Relaxed structures from a DFT study of a free-standing 1.73 nm thick (100) film of Ir (Fm-3m); 9 atomic layers

They can include metastable forms, forms that only their symmetry keeps from distorting, and reference structures, such as a clean host or a free molecule. Many lattices were held, and may come from another functional.

A film (9 Ir atoms), relaxed in PBEsol:
9
Lattice="2.724 0 0 0 2.724 0 0 0 30.4" pbc="T T F"
Ir 0 0 7.647
Ir 1.362 1.362 9.453
Ir 0 0 11.377
Ir 1.362 1.362 13.298
Ir 0 0 15.2
Ir 1.362 1.362 17.102
Ir 0 0 19.023
Ir 1.362 1.362 20.947
Ir 0 0 22.753

A film (9 Ir atoms), relaxed in r2SCAN:
9
Lattice="2.724 0 0 0 2.724 0 0 0 30.4" pbc="T T F"
Ir 0 0 7.583
Ir 1.362 1.362 9.401
Ir 0 0 11.345
Ir 1.362 1.362 13.28
Ir 0 0 15.2
Ir 1.362 1.362 17.12
Ir 0 0 19.055
Ir 1.362 1.362 20.999
Ir 0 0 22.817
